Relaxed crystal structures

UNi2B2C (I4/mmm), relaxed in r2SCAN:
{"group": "I4/mmm", "cell": {"a": 3.521, "c": 10.411}, "sites": [["U", "2a", 0, 0, 0], ["Ni", "4d", 0, 0.5, 0.25], ["B", "4e", 0, 0, 0.3549], ["C", "2b", 0, 0, 0.5]]}

ScV2B2C (Cmmm), relaxed in r2SCAN:
{"group": "Cmmm", "cell": {"a": 3.066, "b": 12.447, "c": 3.222}, "sites": [["Sc", "2a", 0, 0, 0], ["V", "4j", 0, 0.3419, 0.5], ["B", "4i", 0, 0.21, 0], ["C", "2c", 0.5, 0, 0.5]]}

TiV2B2C (Cmmm), relaxed in r2SCAN:
{"group": "Cmmm", "cell": {"a": 3.001, "b": 12.367, "c": 3.081}, "sites": [["Ti", "2a", 0, 0, 0], ["V", "4j", 0, 0.3426, 0.5], ["B", "4i", 0, 0.2072, 0], ["C", "2c", 0.5, 0, 0.5]]}

TiV2B2C (Cmmm), relaxed in PBE:
{"group": "Cmmm", "cell": {"a": 3.006, "b": 12.433, "c": 3.089}, "sites": [["Ti", "2a", 0, 0, 0], ["V", "4j", 0, 0.3427, 0.5], ["B", "4i", 0, 0.2082, 0], ["C", "2c", 0.5, 0, 0.5]]}

HfNb2B2C (Cmmm), relaxed in r2SCAN:
{"group": "Cmmm", "cell": {"a": 3.211, "b": 13.48, "c": 3.314}, "sites": [["Hf", "2a", 0, 0, 0], ["Nb", "4j", 0, 0.3428, 0.5], ["B", "4i", 0, 0.2091, 0], ["C", "2c", 0.5, 0, 0.5]]}

Nb3B2C (Cmmm), relaxed in r2SCAN:
{"group": "Cmmm", "cell": {"a": 3.134, "b": 13.607, "c": 3.257}, "sites": [["Nb", "2a", 0, 0, 0], ["Nb", "4j", 0, 0.3447, 0.5], ["B", "4i", 0, 0.214, 0], ["C", "2c", 0.5, 0, 0.5]]}

TiV2B2C (Pmmn), relaxed in r2SCAN:
{"group": "Pmmn", "origin": 2, "cell": {"a": 2.996, "b": 3.064, "c": 12.366}, "sites": [["Ti", "2a", 0.25, 0.25, 0.0835], ["C", "2a", 0.25, 0.25, 0.9128], ["V", "2a", 0.25, 0.25, 0.7549], ["B", "2a", 0.25, 0.25, 0.2962], ["B", "2b", 0.25, 0.75, 0.6206], ["V", "2b", 0.25, 0.75, 0.4337]]}

TiV2B2C (Cmmm), relaxed in r2SCAN:
{"group": "Cmmm", "cell": {"a": 2.993, "b": 37.145, "c": 3.056}, "sites": [["Ti", "2a", 0, 0, 0], ["C", "2c", 0.5, 0, 0.5], ["Ti", "4j", 0, 0.4436, 0.5], ["C", "4i", 0, 0.0587, 0], ["V", "4i", 0, 0.1113, 0], ["B", "4j", 0, 0.3717, 0.5], ["B", "4j", 0, 0.1561, 0.5], ["V", "4i", 0, 0.3258, 0], ["V", "4j", 0, 0.2184, 0.5], ["B", "4i", 0, 0.2636, 0]]}
